Relaxed structures: R-3m RbSmO2(10-14) on P-3m1 La2O3(0001)

2 cells of RbSmO2(10-14) on 4 of La2O3(0001), with [1-210] along [1-100]; the film is strained by +1.9% and −4.9% in the plane and +0.8% along its normal. The learned potential PET-MAD placed the film on the substrate, for up to three pairs of terminations. DFT then relaxed up to 6 Å on each side of the interface, with the rest of the substrate held and the rest of the film rigid, and the same atoms of each slab alone.

The interface (24 La, 64 O, 14 Rb and 14 Sm atoms), relaxed in r2SCAN+rVV10:
116
Lattice="0 6.7967 0 -7.8482 0 0 0 0 48" pbc="T T F"
O -3.925 2.262 6.66
O -0.001 2.262 6.66
O -5.888 5.66 6.66
O -1.963 5.66 6.66
La -5.889 1.127 7.288
La -1.965 1.127 7.288
La -3.927 4.525 7.288
La -0.003 4.525 7.288
O -7.846 0.007 8.823
O -3.921 0.007 8.823
O -5.883 3.405 8.823
O -1.959 3.405 8.823
La -3.927 2.263 10.317
La -0.003 2.263 10.317
La -5.889 5.662 10.317
La -1.965 5.662 10.317
O -5.884 1.134 10.991
O -1.96 1.134 10.991
O -7.846 4.532 10.991
O -3.922 4.532 10.991
O -3.924 2.266 12.756
O 0 2.266 12.756
O -5.886 5.664 12.756
O -1.962 5.664 12.756
La -5.886 1.133 13.415
La -1.962 1.133 13.415
La -3.924 4.531 13.415
La 0 4.531 13.415
O -3.924 0 14.905
O 0 0 14.905
O -5.886 3.398 14.905
O -1.962 3.398 14.905
La -3.924 2.266 16.396
La 0 2.266 16.396
La -5.886 5.664 16.396
La -1.962 5.664 16.396
O -5.886 1.133 17.054
O -1.962 1.133 17.054
O -3.924 4.531 17.054
O 0 4.531 17.054
O -3.97 2.286 18.838
O -1.953 5.64 18.812
O -7.803 2.248 18.858
O -5.901 5.682 18.852
La -5.863 1.115 19.544
La -1.957 1.138 19.454
La -0.002 4.515 19.526
La -3.931 4.562 19.48
O -3.663 0.089 20.864
O -2.127 3.352 20.914
O -6.065 3.443 21.083
O -0.028 6.679 21.128
La -3.738 2.308 22.384
La -2.185 5.717 22.435
La -7.635 2.187 22.586
O -5.611 1.024 22.846
La -6.242 5.575 22.796
O -4.106 4.527 23.085
O -0.456 4.372 23.199
O -1.851 1.067 23.336
O -7.198 2.396 25.036
O -6.981 5.915 25.206
Rb -4.647 0.743 25.491
Sm -0.874 0.773 25.585
Sm -0.685 4.178 25.576
Rb -4.581 4.103 25.695
O -2.331 5.804 25.844
O -2.33 2.53 25.958
O -0.826 0.757 27.939
O -0.766 4.177 27.983
Rb -6.309 2.435 28.181
Sm -2.399 2.472 28.241
Rb -6.319 5.871 28.172
Sm -2.421 5.852 28.217
O -3.991 0.764 28.438
O -4 4.165 28.467
O -2.591 2.51 30.626
O -2.591 5.908 30.626
Sm -4.12 0.737 30.838
Rb -0.197 0.738 30.84
Sm -4.12 4.135 30.838
Rb -0.197 4.136 30.84
O -5.651 2.364 31.051
O -5.651 5.762 31.051
O -4.28 0.811 33.261
O -4.28 4.209 33.261
Sm -5.809 2.436 33.472
Rb -1.886 2.437 33.474
Sm -5.809 5.834 33.472
Rb -1.886 5.835 33.474
O -7.34 0.664 33.685
O -7.34 4.063 33.685
O -5.968 2.51 35.895
O -5.968 5.908 35.895
Sm -7.497 0.737 36.106
Rb -3.574 0.738 36.108
Sm -7.497 4.135 36.106
Rb -3.574 4.136 36.108
O -1.18 2.364 36.319
O -1.18 5.762 36.319
O -7.616 0.706 38.409
O -7.616 4.104 38.409
Rb -5.297 2.406 38.646
Rb -5.297 5.805 38.646
Sm -1.263 2.403 38.664
Sm -1.263 5.801 38.664
O -2.825 0.705 38.844
O -2.825 4.104 38.844
O -1.457 2.4 40.937
O -1.457 5.798 40.937
Sm -3.048 0.704 41.026
Sm -3.048 4.102 41.026
O -4.465 2.401 41.268
O -4.465 5.799 41.268
Rb -6.93 0.701 41.517
Rb -6.93 4.1 41.517

The strained slab of R-3m RbSmO2(10-14) alone (28 O, 14 Rb and 14 Sm atoms), relaxed in r2SCAN+rVV10:
56
Lattice="0 6.7967 0 -7.8482 0 0 0 0 30.24" pbc="T T F"
Rb -4.506 0.74 6.989
Rb -4.506 4.138 6.989
O -6.888 2.439 7.184
O -6.888 5.837 7.184
Sm -0.525 0.74 7.409
Sm -0.525 4.138 7.409
O -2.171 2.44 7.511
O -2.171 5.838 7.511
O -0.734 0.74 9.65
O -0.734 4.138 9.65
Sm -2.379 2.438 9.847
Sm -2.379 5.837 9.847
Rb -6.201 2.436 9.891
Rb -6.201 5.834 9.891
O -3.922 0.739 10.081
O -3.922 4.138 10.081
O -2.504 2.484 12.271
O -2.504 5.882 12.271
Sm -4.033 0.711 12.482
Rb -0.11 0.711 12.484
Sm -4.033 4.109 12.482
Rb -0.11 4.11 12.484
O -5.564 2.337 12.695
O -5.564 5.736 12.695
O -4.192 0.784 14.905
O -4.192 4.183 14.905
Sm -5.721 2.41 15.116
Rb -1.798 2.411 15.118
Sm -5.721 5.808 15.116
Rb -1.798 5.809 15.118
O -7.252 0.638 15.329
O -7.252 4.037 15.329
O -5.881 2.484 17.539
O -5.881 5.882 17.539
Sm -7.41 0.711 17.75
Rb -3.487 0.711 17.752
Sm -7.41 4.109 17.75
Rb -3.487 4.11 17.752
O -1.093 2.337 17.963
O -1.093 5.736 17.963
O -7.529 0.68 20.053
O -7.529 4.078 20.053
Rb -5.21 2.38 20.29
Sm -1.176 2.376 20.308
Rb -5.21 5.778 20.29
Sm -1.176 5.775 20.308
O -2.737 0.679 20.489
O -2.737 4.078 20.489
O -1.37 2.373 22.581
O -1.37 5.772 22.581
Sm -2.961 0.678 22.671
Sm -2.961 4.076 22.671
O -4.377 2.374 22.912
O -4.377 5.773 22.912
Rb -6.843 0.675 23.161
Rb -6.843 4.074 23.161
